Relaxed point defects in CuP2 (P21/c)

Each is one defect in a periodic cell, named by the atoms that it adds and removes. Nearby atoms may have rearranged, and its site needn't be the most stable one. Unless it was free, the lattice is the bulk crystal's, which may come from another functional.

P in place of one Cu atom (Cu23P49, charge +1, atomic moments summing to 0.6 μB), loosely relaxed in r2SCAN:
72
Lattice="0 -9.5854 0 -8.6512 0 6.9254 -8.6558 0 -6.9417" pbc="T T T"
P -7.668 -5.895 -5.723
P -7.836 -1.286 -5.533
P -11.138 -8.737 -4.945
P -10.892 -3.777 -4.874
P -6.376 -5.266 -4.074
P -12.132 -5.414 -4.038
Cu -9.023 -2.553 -4.016
P -6.501 -0.431 -4.025
P -8.999 -7.218 -3.568
Cu -11.238 -7.261 -3.144
Cu -11.215 -2.252 -2.957
Cu -5.412 -6.949 -2.93
P -7.844 -4.122 -2.912
Cu -5.424 -2.032 -2.882
P -8.007 -8.969 -2.737
P -3.48 -5.868 -2.091
P -9.322 -1.053 -2.091
P -3.46 -1.05 -2.093
P -8.997 -5.747 -1.943
P -12.411 -8.295 -1.449
P -12.4 -3.466 -1.404
P -6.532 -3.362 -1.361
P -6.534 -8.201 -1.324
Cu -16.165 -4.474 -0.656
Cu -4.746 -9.485 -0.584
P -13.653 -6.657 -0.624
P -2.123 -6.676 -0.551
Cu -4.684 -4.661 -0.558
Cu -10.463 -4.599 -0.585
P -2.108 -1.864 -0.575
P -13.656 -1.81 -0.604
P -7.926 -1.816 -0.569
Cu -16.25 -9.362 -0.535
Cu -10.477 -9.374 -0.546
P -7.749 -6.627 -0.4
P -3.721 -7.79 0.487
P -15.201 -7.682 0.537
Cu -12.614 -4.991 0.493
Cu -1.03 -5.002 0.505
P -3.618 -3.011 0.534
Cu -12.629 -0.173 0.546
P -9.405 -7.737 0.564
P -15.168 -2.869 0.563
P -9.443 -2.945 0.551
Cu -6.876 -0.189 0.578
Cu -1.084 -0.223 0.556
Cu -6.773 -4.909 0.667
P -5.023 -1.48 1.317
P -10.711 -6.14 1.359
P -4.885 -6.149 1.384
P -10.713 -1.335 1.387
P -13.762 -3.673 2.036
P -13.84 -8.478 2.06
P -8.072 -8.546 2.107
P -8.121 -3.744 2.098
Cu -6.158 -2.788 2.791
P -3.713 -0.693 2.842
Cu -11.909 -7.387 2.903
Cu -6.134 -7.39 2.882
P -9.367 -5.366 2.898
Cu -11.933 -2.563 2.936
P -9.332 -0.583 2.913
P -5.157 -9.088 3.988
P -10.852 -9.028 4.014
Cu -8.286 -7.001 4.001
P -5.047 -4.291 3.992
P -10.888 -4.245 4.012
Cu -8.252 -2.251 4.003
P -6.363 -5.842 4.808
P -6.433 -1.058 4.872
P -9.489 -8.254 5.54
P -9.512 -3.48 5.532

P in place of one Cu atom (Cu23P49, charge -1, atomic moments summing to 0.6 μB), loosely relaxed in r2SCAN:
72
Lattice="0 -9.5854 0 -8.6512 0 6.9254 -8.6558 0 -6.9417" pbc="T T T"
P -7.514 -6.033 -5.81
P -7.8 -1.36 -5.522
P -9.336 -6.587 -5.025
P -11.016 -3.646 -4.854
P -10.941 -8.665 -4.82
P -12.141 -5.367 -4.028
P -6.403 -5.364 -4.034
Cu -9.04 -2.605 -4.017
P -6.475 -0.551 -3.986
P -8.08 -9.001 -2.957
Cu -10.942 -7.061 -3.018
Cu -5.419 -7.045 -2.908
P -13.685 -4.277 -2.899
P -8.036 -4.319 -2.94
Cu -11.206 -2.186 -2.919
Cu -5.428 -2.2 -2.879
P -3.522 -5.883 -2.079
P -9.283 -1.068 -2.096
P -3.493 -1.011 -2.083
P -9.317 -5.81 -1.926
P -12.291 -8.265 -1.481
P -6.692 -8.258 -1.41
P -12.347 -3.464 -1.372
P -6.644 -3.502 -1.408
Cu -4.724 -9.293 -0.637
P -13.56 -6.701 -0.606
Cu -4.717 -4.631 -0.551
Cu -16.196 -4.526 -0.63
P -7.907 -1.877 -0.591
P -13.612 -1.848 -0.562
Cu -16.226 -9.439 -0.53
Cu -10.441 -9.388 -0.543
P -7.893 -6.632 -0.511
P -2.112 -6.624 -0.528
Cu -10.472 -4.543 -0.459
P -2.182 -1.834 -0.546
P -15.037 -7.836 0.51
Cu -1.189 -4.815 0.474
Cu -6.847 -0.204 0.494
P -9.403 -7.751 0.6
P -3.618 -7.772 0.593
Cu -12.614 -5.032 0.578
Cu -6.828 -5.006 0.609
P -15.151 -2.929 0.561
P -9.407 -2.932 0.62
P -3.74 -2.934 0.565
Cu -1.057 -0.281 0.602
Cu -12.561 -0.227 0.57
P -4.885 -6.165 1.422
P -10.687 -6.138 1.411
P -5.075 -1.395 1.394
P -10.662 -1.323 1.436
P -13.767 -8.594 2.101
P -8.013 -8.554 2.088
P -8.054 -3.772 2.126
P -13.794 -3.742 2.091
Cu -11.902 -7.383 2.923
Cu -6.14 -7.381 2.945
Cu -11.913 -2.55 2.946
P -3.679 -0.628 2.867
P -9.343 -5.36 2.951
Cu -6.158 -2.687 2.955
P -9.292 -0.547 2.955
P -5.099 -9.054 4.033
P -10.916 -4.257 4.035
P -10.821 -9 4.058
Cu -8.281 -6.989 4.079
Cu -8.282 -2.231 4.07
P -6.312 -5.859 4.847
P -6.361 -1.088 4.883
P -9.472 -8.255 5.615
P -9.558 -3.444 5.562
